Relaxed structures from a DFT study of a free-standing (100) film of 8 cation layers cut from rock salt (Fm-3m) MgO; 2×2 cell, with 1 × (O replaced by 2 Cl) on each face per 35 Å² cell

They can include metastable forms, forms that only their symmetry keeps from distorting, and reference structures, such as a clean host or a free molecule. Many lattices were held, and may come from another functional. Learned potentials proposed many of the starting structures, and made any amorphous part.

A film (4 Cl, 32 Mg and 30 O atoms), relaxed in r2SCAN+rVV10:
66
Lattice="5.9211 0 0 0 5.9211 0 0 0 33.6" pbc="T T F"
Cl 4.725 2.969 6.983
Cl 2.877 0.006 8.252
Mg 4.566 1.642 9.073
Mg 4.566 4.291 9.075
O 5.907 0.006 9.395
Mg 1.406 1.58 9.464
O 2.933 2.966 9.49
Mg 1.406 4.352 9.464
O 0.043 2.966 9.598
Mg 5.878 0.006 11.48
O 1.512 1.439 11.527
Mg 2.996 2.966 11.505
O 1.511 4.493 11.527
O 4.417 1.458 11.56
Mg 5.88 2.966 11.573
O 4.417 4.474 11.559
Mg 2.989 0.005 11.7
Mg 1.476 1.483 13.649
O 0.005 2.965 13.64
O 2.957 2.965 13.648
Mg 1.476 4.446 13.648
O 0.002 0.004 13.653
O 2.959 0.004 13.699
Mg 4.446 1.485 13.661
Mg 4.445 4.444 13.661
Mg 0.003 0.003 15.748
Mg 2.958 2.965 15.747
Mg 2.959 0.003 15.761
O 1.478 1.487 15.753
O 4.444 1.487 15.753
Mg 0.004 2.965 15.756
O 1.478 4.442 15.75
O 4.444 4.441 15.753
O 0.003 0.001 17.847
O 2.958 0.001 17.848
Mg 4.442 1.483 17.84
O 2.958 2.967 17.847
Mg 1.48 4.446 17.845
Mg 1.48 1.483 17.852
O 0.004 2.967 17.85
Mg 4.442 4.445 17.851
O 4.441 1.482 19.902
Mg 0.002 2.969 19.941
Mg 2.961 2.969 19.94
O 4.442 4.447 19.947
O 1.481 1.48 19.952
O 1.481 4.449 19.96
Mg 0 5.92 19.951
Mg 2.962 5.92 19.951
Mg 4.442 1.512 21.901
O 2.99 2.941 22.041
O 5.894 2.941 22.041
Mg 1.481 4.405 22.027
O 3.008 0.036 22.073
O 5.876 0.036 22.073
Mg 1.482 1.52 22.095
Mg 4.442 4.403 22.121
O 1.481 4.489 24.002
O 1.482 1.458 24.11
Mg 0.096 5.852 24.136
Mg 2.867 5.852 24.136
O 4.442 4.432 24.205
Mg 0.157 3.091 24.526
Mg 2.806 3.091 24.525
Cl 4.442 1.403 25.348
Cl 1.482 3.251 26.617
